Relaxed crystal structures

TiCl3 (P63/mcm), relaxed in r2SCAN+U:
{"group": "P6_3/mcm", "cell": {"a": 6.436, "c": 5.932}, "sites": [["Ti", "2b", 0, 0, 0], ["Cl", "6g", 0.2993, 0, 0.25]]}

TiICl2 (C2/m), relaxed in r2SCAN+U:
{"group": "C2/m", "cell": {"a": 6.229, "b": 12.097, "c": 6.547, "beta": 100.13}, "sites": [["Ti", "4g", 0, 0.168, 0], ["I", "4i", 0.2116, 0, 0.2553], ["Cl", "8j", 0.2287, 0.3129, 0.2145]]}

Ti2I3Cl3 (P-62m), relaxed in r2SCAN+U:
{"group": "P-62m", "cell": {"a": 7.298, "c": 6.294}, "sites": [["Ti", "2e", 0, 0, 0.2389], ["Cl", "3f", 0.2638, 0, 0], ["I", "3g", 0.687, 0, 0.5]]}

TiCl3 (C2/c), relaxed in r2SCAN+U:
{"group": "C2/c", "cell": {"a": 10.542, "b": 6.179, "c": 6.6, "beta": 121.82}, "sites": [["Ti", "4c", 0.25, 0.25, 0], ["Cl", "4e", 0, 0.5969, 0.25], ["Cl", "8f", 0.1744, 0.0772, 0.2498]]}

Ti2I3Cl3 (Cm), relaxed in r2SCAN+U:
{"group": "Cm", "cell": {"a": 6.74, "b": 11.923, "c": 6.682, "beta": 90.08}, "sites": [["Ti", "4b", 0, 0.1626, 0], ["I", "2a", 0.1659, 0, 0.7499], ["I", "4b", 0.1701, 0.3335, 0.7496], ["Cl", "2a", 0.8916, 0, 0.2012], ["Cl", "4b", 0.2903, 0.1995, 0.2004]]}

TiHCl2 (C2/m), relaxed in r2SCAN+U:
{"group": "C2/m", "cell": {"a": 6.552, "b": 9.015, "c": 6.794, "beta": 107.6}, "sites": [["Ti", "4g", 0, 0.1694, 0], ["H", "4i", 0.136, 0, 0.1223], ["Cl", "8j", 0.2796, 0.3075, 0.2377]]}

TiICl2 (P1), relaxed in r2SCAN+U:
{"group": "P1", "cell": {"a": 6.473, "b": 6.884, "c": 11.493, "alpha": 83.79, "beta": 88.55, "gamma": 86.18}, "sites": [["Ti", "1a", 0, 0, 0], ["Ti", "1a", 0.006, 0.9891, 0.6674], ["Ti", "1a", 0.4965, 0.9932, 0.4948], ["Ti", "1a", 0.5066, 0.0048, 0.1602], ["I", "1a", 0.1497, 0.2637, 0.1412], ["I", "1a", 0.3597, 0.7374, 0.3461], ["I", "1a", 0.6638, 0.2556, 0.6419], ["I", "1a", 0.861, 0.7331, 0.8489], ["Cl", "1a", 0.1241, 0.179, 0.8212], ["Cl", "1a", 0.18, 0.1928, 0.5008], ["Cl", "1a", 0.3291, 0.7956, 0.662], ["Cl", "1a", 0.3352, 0.8135, 0.0284], ["Cl", "1a", 0.6214, 0.1826, 0.3156], ["Cl", "1a", 0.6652, 0.1966, 0.997], ["Cl", "1a", 0.8257, 0.8116, 0.525], ["Cl", "1a", 0.8358, 0.8009, 0.158]]}

TiICl2 (P-1), relaxed in r2SCAN+U:
{"group": "P-1", "cell": {"a": 6.237, "b": 6.794, "c": 7.829, "alpha": 62.93, "beta": 64.83, "gamma": 62.62}, "sites": [["Ti", "2i", 0.8316, 0.3367, 0], ["I", "2i", 0.0799, 0.9065, 0.2458], ["Cl", "2i", 0.8036, 0.5504, 0.205], ["Cl", "2i", 0.4315, 0.2954, 0.2062]]}
